Relaxed structures: Fm-3m Na2Se(111) on F-43m ZnSe(111)B

3 cells of Na2Se(111) on 4 of ZnSe(111)B, with [11-2] along [10-1]; the film is strained by −3.2% and −3.2% in the plane and +2.2% along its normal. The learned potential PET-MAD placed the film on the substrate, for up to three pairs of terminations. DFT then relaxed up to 6 Å on each side of the interface, with the rest of the substrate held and the rest of the film rigid, and the same atoms of each slab alone.

The interface (30 Na, 43 Se and 28 Zn atoms), relaxed in r2SCAN+rVV10:
101
Lattice="7.9828 0 0 3.9914 6.9133 0 0 0 53.76" pbc="T T F"
Se 3.99 0.205 6.739
Zn 7.977 2.47 6.67
Se 2.165 3.359 6.737
Se 5.807 3.357 6.735
Zn 6.133 5.679 6.666
Zn 9.837 5.685 6.668
Se 0.002 0.001 6.781
Zn 3.992 0.012 9.185
Zn 2.005 3.452 9.185
Zn 5.976 3.452 9.183
Zn 0.001 0.002 9.267
Se 1.999 1.155 10.047
Se 5.983 1.155 10.047
Se 3.99 4.605 10.047
Se 7.981 4.609 10.028
Zn 1.996 1.152 12.486
Zn 5.987 1.152 12.486
Zn 3.991 4.609 12.486
Zn 7.983 4.609 12.486
Se 3.991 2.304 13.3
Se 7.983 2.304 13.3
Se 5.987 5.761 13.3
Se 9.979 5.761 13.3
Zn 3.991 2.304 15.745
Zn 7.983 2.304 15.745
Zn 5.987 5.761 15.745
Zn 9.979 5.761 15.745
Se 0 0 16.559
Se 3.991 0 16.559
Se 1.996 3.457 16.559
Se 5.987 3.457 16.559
Zn 0 0 19.004
Zn 3.991 0 19.004
Zn 1.996 3.457 19.004
Zn 5.987 3.457 19.004
Se 1.996 1.152 19.819
Se 5.987 1.152 19.819
Se 3.991 4.609 19.819
Se 7.983 4.609 19.819
Zn 1.996 1.152 22.263
Zn 5.987 1.152 22.263
Zn 3.991 4.609 22.263
Zn 7.983 4.609 22.263
Se 3.989 2.302 23.012
Se 5.984 5.759 23.048
Se 9.98 5.761 23.04
Se 7.983 2.305 23.162
Zn 4.011 2.172 25.413
Zn 6.025 5.809 25.476
Zn 9.929 5.797 25.465
Zn 8.037 2.2 25.643
Se 2.09 3.482 26.367
Se 5.932 3.459 26.359
Se 7.982 6.892 26.419
Se 3.979 6.812 26.454
Zn 4.052 4.207 27.814
Na 5.779 1.421 28.677
Na 1.58 0.112 28.983
Na 9.014 4.479 29
Se 3.993 4.549 30.085
Se 8.044 2.147 30.271
Se 8.044 6.759 30.352
Na 2.746 2.171 31.217
Na 6.677 4.421 31.219
Na 10.673 6.83 31.319
Na 8.05 2.175 33.169
Na 8.018 6.763 33.198
Na 4.04 4.467 33.275
Se 2.711 2.163 34.228
Se 6.702 4.467 34.228
Se 10.694 6.772 34.228
Na 5.37 2.163 35.254
Na 9.362 4.467 35.254
Na 5.37 6.772 35.254
Na 2.709 2.162 37.176
Na 6.701 4.466 37.176
Na 10.692 6.771 37.176
Se 5.372 2.163 38.202
Se 9.363 4.467 38.202
Se 5.372 6.772 38.202
Na 8.031 2.163 39.228
Na 4.04 4.467 39.228
Na 8.031 6.772 39.228
Na 5.37 2.162 41.15
Na 9.362 4.466 41.15
Na 5.37 6.771 41.15
Se 8.033 2.163 42.176
Se 4.041 4.467 42.176
Se 8.033 6.772 42.176
Na 2.705 2.161 43.201
Na 6.697 4.465 43.201
Na 10.688 6.769 43.201
Na 8.042 2.168 45.108
Na 4.05 4.473 45.108
Na 8.042 6.777 45.108
Se 2.718 2.165 46.174
Se 6.71 4.47 46.174
Se 10.701 6.774 46.174
Na 5.376 2.164 47.133
Na 9.368 4.468 47.133
Na 5.376 6.773 47.133

The strained slab of Fm-3m Na2Se(111) alone (30 Na and 15 Se atoms), relaxed in r2SCAN+rVV10:
45
Lattice="7.9828 0 0 3.9914 6.9133 0 0 0 32" pbc="T T F"
Na 5.37 2.168 7.073
Na 9.36 4.476 7.074
Na 5.369 6.781 7.074
Se 8.032 2.17 8.03
Se 4.04 4.474 8.029
Se 8.031 6.778 8.029
Na 2.709 2.17 9.097
Na 6.703 4.475 9.096
Na 10.694 6.779 9.097
Na 8.031 2.169 10.994
Na 4.039 4.473 10.993
Na 8.03 6.778 10.991
Se 2.71 2.168 12.021
Se 6.701 4.473 12.021
Se 10.693 6.777 12.021
Na 5.369 2.168 13.047
Na 9.361 4.473 13.047
Na 5.369 6.777 13.047
Na 2.708 2.167 14.97
Na 6.7 4.472 14.97
Na 10.691 6.776 14.97
Se 5.371 2.168 15.995
Se 9.362 4.473 15.995
Se 5.371 6.777 15.995
Na 8.03 2.168 17.021
Na 4.039 4.473 17.021
Na 8.03 6.777 17.021
Na 5.369 2.167 18.944
Na 9.361 4.472 18.944
Na 5.369 6.776 18.944
Se 8.032 2.168 19.97
Se 4.04 4.473 19.97
Se 8.032 6.777 19.97
Na 2.704 2.166 20.995
Na 6.696 4.47 20.995
Na 10.687 6.775 20.995
Na 8.041 2.174 22.901
Na 4.049 4.478 22.901
Na 8.041 6.782 22.901
Se 2.717 2.171 23.968
Se 6.708 4.475 23.968
Se 10.7 6.779 23.968
Na 5.375 2.169 24.927
Na 9.367 4.474 24.927
Na 5.375 6.778 24.927

The interface (30 Na, 43 Se and 28 Zn atoms), relaxed in r2SCAN+rVV10:
101
Lattice="7.9828 0 0 3.9914 6.9133 0 0 0 56" pbc="T T F"
Se 9.933 5.75 6.532
Zn 9.974 3.702 8.049
Zn 11.704 6.755 8.004
Zn 8.177 6.793 8.079
Se 1.98 1.144 8.604
Zn 5.991 3.458 8.959
Se 5.993 1.154 9.194
Se 3.992 4.61 9.187
Se 7.986 4.613 9.208
Zn 1.994 1.152 11.258
Zn 5.989 1.159 11.611
Zn 3.996 4.604 11.606
Zn 7.978 4.607 11.621
Se 3.991 2.304 12.335
Se 7.983 2.304 12.335
Se 5.987 5.761 12.335
Se 9.979 5.761 12.335
Zn 3.991 2.304 14.78
Zn 7.983 2.304 14.78
Zn 5.987 5.761 14.78
Zn 9.979 5.761 14.78
Se 0 0 15.594
Se 3.991 0 15.594
Se 1.996 3.457 15.594
Se 5.987 3.457 15.594
Zn 0 0 18.039
Zn 3.991 0 18.039
Zn 1.996 3.457 18.039
Zn 5.987 3.457 18.039
Se 1.996 1.152 18.854
Se 5.987 1.152 18.854
Se 3.991 4.609 18.854
Se 7.983 4.609 18.854
Zn 1.996 1.152 21.298
Zn 5.987 1.152 21.298
Zn 3.991 4.609 21.298
Zn 7.983 4.609 21.298
Se 3.991 2.304 22.112
Se 7.983 2.304 22.112
Se 5.987 5.761 22.112
Se 9.979 5.761 22.112
Zn 9.984 5.753 24.547
Zn 4.016 2.301 24.556
Zn 7.973 2.301 24.562
Zn 5.998 5.721 24.56
Se 2.005 3.428 25.375
Se 5.991 3.435 25.354
Se 4.015 6.903 25.382
Se 7.971 6.908 25.384
Zn 5.983 3.415 27.8
Zn 10.019 3.931 27.753
Zn 8.422 6.616 27.76
Zn 11.528 6.628 27.751
Se 7.95 4.516 28.749
Se 5.98 1.167 28.796
Se 4.062 4.559 28.805
Na 7.308 0.698 31.542
Na 3.376 3.078 31.533
Na 7.388 5.309 31.578
Se 2.032 0.727 32.404
Se 6.023 3.026 32.53
Se 10.017 5.329 32.582
Na 4.681 0.724 33.568
Na 8.692 3.006 33.566
Na 4.701 5.338 33.569
Na 2.035 0.712 35.464
Na 6.026 3.017 35.477
Na 10.018 5.32 35.485
Se 4.696 0.712 36.52
Se 8.687 3.016 36.52
Se 4.696 5.321 36.52
Na 7.356 0.712 37.546
Na 3.364 3.016 37.546
Na 7.356 5.321 37.546
Na 4.694 0.711 39.468
Na 8.686 3.015 39.468
Na 4.694 5.32 39.468
Se 7.357 0.712 40.495
Se 3.365 3.016 40.495
Se 7.357 5.321 40.495
Na 2.034 0.712 41.52
Na 6.025 3.016 41.52
Na 10.017 5.321 41.52
Na 7.355 0.711 43.443
Na 3.364 3.015 43.443
Na 7.355 5.32 43.443
Se 2.035 0.712 44.469
Se 6.026 3.016 44.469
Se 10.018 5.321 44.469
Na 4.69 0.71 45.494
Na 8.682 3.014 45.494
Na 4.69 5.318 45.494
Na 2.044 0.717 47.401
Na 6.035 3.022 47.401
Na 10.027 5.326 47.401
Se 4.703 0.714 48.467
Se 8.695 3.018 48.467
Se 4.703 5.323 48.467
Na 7.361 0.713 49.426
Na 3.37 3.017 49.426
Na 7.361 5.322 49.426
